Relaxed structures: Sc3Pd2Ga4

In Sc3Pd2Ga4, a fraction x of the Ga atoms was replaced by Al. Every composition used one cell of 9 atoms with 4 of these sites, and the atoms and the lattice relaxed.

Sc3Pd2Ga4 (P-6), relaxed in r2SCAN (doubtful):
{"group": "P-6", "cell": {"a": 7.164, "c": 3.51}, "sites": [["Ga", "1f", "2/3", "1/3", 0.5], ["Ga", "3k", 0.0003, 0.7328, 0.5], ["Pd", "1a", 0, 0, 0], ["Pd", "1d", "1/3", "2/3", 0.5], ["Sc", "3j", 0.0109, 0.403, 0]]}

Sc3Pd2AlGa3 (P-6), relaxed in PBEsol:
{"group": "P-6", "cell": {"a": 7.232, "c": 3.396}, "sites": [["Al", "1f", "2/3", "1/3", 0.5], ["Ga", "3k", 0.2745, 0.2695, 0.5], ["Pd", "1a", 0, 0, 0], ["Pd", "1d", "1/3", "2/3", 0.5], ["Sc", "3j", 0.0176, 0.3993, 0]]}

Sc3Pd2AlGa3 (P-6), relaxed in HSE06:
{"group": "P-6", "cell": {"a": 7.292, "c": 3.431}, "sites": [["Al", "1f", "2/3", "1/3", 0.5], ["Ga", "3k", 0.2735, 0.268, 0.5], ["Pd", "1a", 0, 0, 0], ["Pd", "1d", "1/3", "2/3", 0.5], ["Sc", "3j", 0.0188, 0.3995, 0]]}

Sc3Pd2Al2Ga2 (Pm), relaxed in PBEsol:
{"group": "Pm", "cell": {"a": 6.726, "b": 3.937, "c": 6.758, "beta": 119.74}, "sites": [["Al", "1b", 0.2405, 0.5, 0.9916], ["Al", "1b", 0.7535, 0.5, 0.7587], ["Ga", "1b", 0.0061, 0.5, 0.2538], ["Ga", "1b", 0.6644, 0.5, 0.3335], ["Pd", "1a", 0.0001, 0, 0.9969], ["Pd", "1b", 0.3372, 0.5, 0.6701], ["Sc", "1a", 0.0011, 0, 0.5787], ["Sc", "1a", 0.4129, 0, 0.4167], ["Sc", "1a", 0.5842, 0, 0.0002]]}

Sc3Pd2Al2Ga2 (Pm), relaxed in HSE06:
{"group": "Pm", "cell": {"a": 6.737, "b": 4.012, "c": 6.774, "beta": 119.64}, "sites": [["Al", "1b", 0.238, 0.5, 0.9906], ["Al", "1b", 0.7544, 0.5, 0.7621], ["Ga", "1b", 0.0083, 0.5, 0.2521], ["Ga", "1b", 0.6645, 0.5, 0.3336], ["Pd", "1a", 0, 0, 0.9955], ["Pd", "1b", 0.3369, 0.5, 0.6702], ["Sc", "1a", 0.4153, 0, 0.4171], ["Sc", "1a", 0.5837, 0, 0.0019], ["Sc", "1a", 0.9989, 0, 0.577]]}

Sc3Pd2Al3Ga (P-6), relaxed in PBEsol:
{"group": "P-6", "cell": {"a": 6.728, "c": 3.989}, "sites": [["Al", "3k", 0.0076, 0.7599, 0.5], ["Ga", "1f", "2/3", "1/3", 0.5], ["Pd", "1a", 0, 0, 0], ["Pd", "1d", "1/3", "2/3", 0.5], ["Sc", "3j", 0.0006, 0.4189, 0]]}

Sc3Pd2Al3Ga (P-6), relaxed in HSE06:
{"group": "P-6", "cell": {"a": 6.748, "c": 4.052}, "sites": [["Al", "3k", 0.0093, 0.7626, 0.5], ["Ga", "1f", "2/3", "1/3", 0.5], ["Pd", "1a", 0, 0, 0], ["Pd", "1d", "1/3", "2/3", 0.5], ["Sc", "3j", 0.4198, 0.0011, 0]]}
